Relaxed point defects in VW2Ni3O12 (P2/c)

Each is one defect in a periodic cell, named by the atoms that it adds and removes. Nearby atoms may have rearranged, and its site needn't be the most stable one. Unless it was free, the lattice is the bulk crystal's, which may come from another functional.

One O vacancy (Ni24O95V8W16, net moment 42.6 μB), relaxed in r2SCAN:
143
Lattice="8.9746 -5.5552 -0.0054 17.9492 0 -0.0107 35.9417 0 14.5805" pbc="T T T"
O 12.435 -4.951 0.318
O 21.387 -4.966 0.329
O 25.893 -4.956 0.331
O 16.923 -4.946 0.363
O 12.279 -2.111 0.438
O 16.782 -2.113 0.444
O 21.258 -2.101 0.44
O 7.789 -2.119 0.476
Ni 11.211 -3.652 1.21
Ni 24.664 -3.675 1.231
Ni 15.691 -3.645 1.225
Ni 20.203 -3.64 1.249
W 8.937 -0.975 1.293
W 13.439 -0.965 1.255
W 17.925 -0.952 1.265
W 22.422 -0.962 1.263
O 10.167 -2.12 1.979
O 14.652 -2.123 1.971
O 19.142 -2.1 1.99
O 23.615 -2.134 1.973
O 14.438 -4.935 2.08
O 18.922 -4.932 2.112
O 23.396 -4.934 2.092
O 27.892 -4.918 2.089
O 25.901 -0.65 2.811
O 12.443 -0.638 2.795
O 16.921 -0.636 2.789
O 21.415 -0.627 2.786
O 16.813 -3.478 2.903
O 21.3 -3.453 2.907
O 25.776 -3.468 2.893
O 30.271 -3.474 2.862
V 17.98 -4.497 3.639
V 22.448 -4.498 3.636
V 26.948 -4.499 3.633
V 31.419 -4.509 3.61
Ni 15.722 -1.965 3.625
Ni 24.691 -1.984 3.643
Ni 29.202 -1.971 3.618
Ni 20.208 -1.943 3.646
O 32.579 -3.466 4.345
O 19.118 -3.465 4.392
O 23.616 -3.476 4.395
O 28.103 -3.463 4.377
O 23.514 -0.654 4.476
O 14.528 -0.638 4.48
O 18.998 -0.625 4.49
O 28.006 -0.644 4.491
O 21.495 -4.926 5.18
O 25.983 -4.921 5.18
O 30.494 -4.94 5.157
O 34.986 -4.948 5.223
O 16.783 -2.111 5.29
O 21.281 -2.105 5.289
O 25.789 -2.138 5.32
O 30.261 -2.126 5.278
Ni 29.224 -3.681 6.027
Ni 33.648 -3.654 6
Ni 38.197 -3.626 6.04
W 22.51 -0.963 6.01
W 26.992 -0.978 5.98
W 31.467 -0.956 5.977
W 17.978 -0.948 6.014
Ni 24.704 -3.667 6.065
O 23.657 -2.119 6.837
O 28.172 -2.083 6.843
O 32.598 -2.104 6.819
O 37.085 -2.104 6.828
O 32.5 -4.982 6.933
O 41.407 -4.961 6.946
O 27.985 -4.947 6.944
O 36.998 -4.952 6.993
O 21.476 -0.622 7.62
O 30.425 -0.63 7.625
O 34.907 -0.57 7.609
O 30.326 -3.523 7.671
O 25.786 -3.449 7.735
O 39.249 -3.436 7.724
O 34.715 -3.336 7.684
O 26.049 -0.601 7.7
W 35.848 -4.475 8.4
Ni 29.357 -2.015 8.403
W 44.911 -4.582 8.54
Ni 24.727 -1.911 8.535
Ni 38.17 -1.892 8.506
Ni 33.642 -1.849 8.521
W 31.466 -4.651 8.574
W 40.38 -4.592 8.557
O 37.106 -3.482 9.246
O 28.159 -3.35 9.219
O 32.664 -3.461 9.269
O 41.591 -3.452 9.279
O 32.395 -0.614 9.412
O 36.896 -0.61 9.379
O 41.412 -0.635 9.395
O 35.175 -5.098 10.01
O 39.316 -4.94 10.042
O 43.898 -4.891 10.07
O 48.362 -4.898 10.055
O 30.275 -2.077 10.125
O 34.788 -2.105 10.178
O 39.258 -2.073 10.171
O 43.757 -2.062 10.196
Ni 38.143 -3.598 10.927
Ni 42.647 -3.613 10.93
Ni 47.131 -3.557 10.909
V 40.401 -1.059 10.941
V 31.436 -1.046 10.932
V 35.919 -1.046 10.925
Ni 33.687 -3.59 10.95
V 44.698 -1.017 11.172
O 46.032 -2.002 11.635
O 32.571 -2.078 11.675
O 37.073 -2.07 11.674
O 41.531 -2.115 11.684
O 54.836 -4.968 11.82
O 41.411 -4.924 11.773
O 45.924 -4.874 11.77
O 50.427 -4.919 11.773
O 34.959 -0.624 12.461
O 39.444 -0.614 12.458
O 48.401 -0.626 12.457
O 52.695 -3.476 12.59
O 39.204 -3.437 12.599
O 43.681 -3.437 12.606
O 48.198 -3.423 12.569
O 43.794 -0.69 12.574
W 40.398 -4.613 13.302
W 44.921 -4.598 13.301
W 49.4 -4.581 13.292
Ni 38.189 -1.869 13.345
Ni 47.134 -1.889 13.33
Ni 51.637 -1.902 13.336
W 53.933 -4.544 13.39
Ni 42.576 -1.973 13.404
O 46.061 -3.428 14.113
O 50.561 -3.445 14.115
O 55.053 -3.381 14.145
O 41.559 -3.479 14.156
O 36.946 -0.581 14.236
O 41.425 -0.609 14.233
O 45.896 -0.586 14.235
O 50.402 -0.605 14.232
